Relaxed surfaces of Cu3AsTe4 (I-42m)

Miller indices refer to the conventional cell with roughly a = 6.0 Å, c = 11.9 Å. A slab's termination, or an adsorbate's site, needn't be the most stable one. Unless it was free, the lattice is the bulk crystal's, which may come from another functional.

A (102) slab with H added as an adsorbate (As4Cu12HTe16), relaxed in RPBE with the first 16 atoms held:
33
Lattice="6.1213 0 0 0 17.2238 0 0 0 20.9159" pbc="T T F"
Te 4.571 2.229 5.863
As 0.225 4.211 5.895
Te 4.663 6.268 5.912
Te 4.492 10.631 5.945
Te 4.782 15.129 6.014
Cu 5.844 0.139 6.542
Cu 5.76 8.478 6.506
Cu 5.653 12.836 6.524
Cu 3.137 6.27 8.002
Te 1.763 17.184 8.045
Cu 3.213 2.183 8.1
Te 1.582 8.363 8.137
Te 1.512 13.03 8.094
Cu 3.249 15.006 8.071
Te 1.562 4.222 8.247
As 3.089 10.674 8.193
Te 4.608 6.395 10.177
Te 4.598 2.245 10.299
Cu 0.143 8.444 10.322
Cu 0.143 12.827 10.302
Te 4.619 14.871 10.308
As 0.027 17.186 10.256
Cu 0.049 4.333 10.409
Te 4.768 10.654 10.372
Cu 2.669 2.087 11.943
Cu 2.768 10.397 11.919
Cu 2.696 15.148 11.929
Te 1.766 12.758 12.364
Te 1.582 4.321 12.497
As 3.261 6.382 12.533
Te 1.46 8.35 12.586
Te 1.336 17.207 12.566
H 0.631 12.815 13.617

A (102) slab with H added as an adsorbate (As4Cu12HTe16), relaxed in RPBE with the first 16 atoms held:
33
Lattice="6.1213 0 0 0 17.2238 0 0 0 20.9159" pbc="T T F"
Te 4.571 2.229 5.863
As 0.225 4.211 5.895
Te 4.663 6.268 5.912
Te 4.492 10.631 5.945
Te 4.782 15.129 6.014
Cu 5.844 0.139 6.542
Cu 5.76 8.478 6.506
Cu 5.653 12.836 6.524
Cu 3.137 6.27 8.002
Te 1.763 17.184 8.045
Cu 3.213 2.183 8.1
Te 1.582 8.363 8.137
Te 1.512 13.03 8.094
Cu 3.249 15.006 8.071
Te 1.562 4.222 8.247
As 3.089 10.674 8.193
Te 4.616 6.405 10.164
As 0 17.189 10.245
Te 4.597 2.268 10.292
Cu 0.137 8.455 10.302
Te 4.824 10.665 10.332
Te 4.586 14.872 10.334
Cu 0.055 4.345 10.409
Cu 0.202 12.888 10.354
Cu 2.651 2.132 11.923
Cu 2.783 10.467 11.863
Cu 2.587 15.091 11.892
H 3.044 12.104 12.029
Te 1.338 0.011 12.52
Te 1.587 4.369 12.499
As 3.263 6.433 12.511
Te 1.473 8.419 12.55
Te 1.518 12.847 12.622
